Relaxed surfaces of C5Ti6GaSb (P3m1)

Miller indices refer to the conventional cell with roughly a = 3.1 Å, c = 19.1 Å. A slab's termination, or an adsorbate's site, needn't be the most stable one. Unless it was free, the lattice is the bulk crystal's, which may come from another functional.

A (01-15) slab (25 C, 5 Ga, 5 Sb and 30 Ti atoms), relaxed in r2SCAN with the first 13 atoms held:
65
Lattice="3.1107 0 0 -1.5553 23.3662 0 0 0 24.1472" pbc="T T F"
Ga 0 9.727 11.753
Ti 0 15.822 11.849
Ti 0 18.83 11.925
C 0 0 12.022
C 1.555 17.207 11.97
C 1.555 20.3 11.987
Ti 0 21.854 11.989
Ti 1.555 1.515 12.052
C 0 3.067 12.056
Ti 1.555 4.532 12.121
C 0 6.163 12.069
Ti 1.555 7.536 12.199
Sb 1.555 13.49 12.395
Ga 0 6.745 7.404
Sb 1.555 10.164 7.401
Ti 0 12.813 7.476
C 1.555 14.127 7.506
C 1.555 17.245 7.591
C 1.555 20.32 7.636
C 0 0.011 7.672
C 0 3.073 7.67
Ti 0 15.815 7.682
Ti 0 18.823 7.732
Ti 1.555 1.454 7.802
Ti 1.555 4.395 7.776
Ti 0 21.835 7.77
Ga 1.555 8.243 9.391
Ti 1.555 14.244 9.662
C 1.555 4.633 9.847
C 0 15.677 9.774
Ti 1.555 17.284 9.779
C 0 18.787 9.792
Ti 1.555 20.319 9.835
C 0 21.846 9.829
C 1.555 1.536 9.861
Ti 0 3.005 9.924
Ti 1.555 23.35 9.887
Ti 0 5.998 10
Sb 0 11.808 10.008
Ga 1.555 11.243 13.886
Ti 0 0.026 14.147
Ti 1.555 17.398 14.109
Ti 1.555 20.381 14.11
C 1.555 1.523 14.202
Ti 0 3.038 14.193
C 1.555 4.561 14.24
C 0 18.775 14.2
C 0 21.849 14.167
Ti 0 6.05 14.259
C 1.555 7.633 14.268
Ti 0 9.056 14.386
Sb 0 15.127 14.881
Ga 0 12.606 16.056
Ti 0 21.948 16.229
Ti 1.555 1.536 16.264
Ti 1.555 4.519 16.304
Ti 0 19.05 16.278
C 0 0.019 16.366
C 0 3.04 16.408
Ti 1.555 7.489 16.367
C 1.555 20.377 16.361
C 0 6.08 16.457
C 0 9.144 16.515
Ti 1.555 10.442 16.477
Sb 1.555 16.823 17.252

A (0001) slab (5 C, 1 Ga, 1 Sb and 6 Ti atoms), relaxed in r2SCAN with the first 7 atoms held:
13
Lattice="3.1107 0 0 -1.5553 2.6939 0 0 0 31.0884" pbc="T T F"
Ti 0 0 11.984
C 0 1.796 13.149
Ti 1.555 0.898 14.418
C 0 0 15.635
Ti 0 1.796 16.855
C 1.555 0.898 18.121
Ti 0 0 19.28
Sb 0 0 7.234
Ti 0 1.796 9.575
C 1.555 0.898 10.625
C 0 1.796 20.637
Ti 1.555 0.898 21.695
Ga 0 0 23.825

A (01-13) slab (25 C, 5 Ga, 5 Sb and 30 Ti atoms), relaxed in r2SCAN with the first 27 atoms held:
65
Lattice="3.1107 0 0 -1.5553 20.7332 0 0 0 28.1968" pbc="T T F"
C 0 -0.001 11.602
Ti 1.555 1.474 11.953
C 0 2.989 12.286
Ti 1.555 14.448 12.312
Sb 0 12.053 12.35
Ti 1.555 4.407 12.661
C 0 15.776 12.725
C 0 6.013 12.957
Ti 1.555 17.371 13.024
Ti 1.555 7.327 13.376
Ga 0 9.563 13.404
C 0 18.794 13.397
Ti 1.555 20.313 13.729
C 1.555 1.05 14.082
Ti 0 2.524 14.434
C 1.555 4.039 14.767
Sb 1.555 13.103 14.831
Ti 0 15.498 14.792
Ti 0 5.457 15.142
C 1.555 16.826 15.205
C 1.555 7.063 15.438
Ti 0 18.421 15.505
Ti 0 8.377 15.856
Ga 1.555 10.613 15.885
C 1.555 19.844 15.878
Ti 1.555 0.63 16.21
C 0 2.1 16.563
Ti 1.555 12.675 7.376
C 0 13.879 7.665
Ti 1.555 15.418 8.264
C 0 16.809 8.465
Ti 1.555 18.281 8.937
C 0 19.753 9.147
Sb 1.555 10.82 9.298
Ti 0 0.453 9.59
C 1.555 1.976 9.822
Ti 0 13.387 9.844
Ti 0 3.357 10.256
C 1.555 14.762 10.255
C 1.555 4.956 10.473
Ti 0 16.325 10.615
Ti 0 6.21 10.884
Ga 1.555 8.586 10.904
C 1.555 17.786 10.942
Ti 0 19.267 11.301
Ti 1.555 3.566 16.86
C 0 5.042 17.226
Ti 1.555 16.63 17.384
Sb 0 14.231 17.548
Ti 1.555 6.489 17.554
C 0 17.924 17.692
C 0 8.036 17.906
Ti 1.555 19.491 17.908
C 1.555 0.143 18.347
Ti 1.555 9.395 18.328
Ga 0 11.635 18.339
Ti 0 1.655 18.576
C 1.555 3.094 19.031
Ti 0 4.561 19.236
C 1.555 6.052 19.716
Ti 0 7.443 19.923
Sb 1.555 15.236 20.209
C 1.555 9.032 20.419
Ti 0 10.298 20.695
Ga 1.555 12.549 20.667
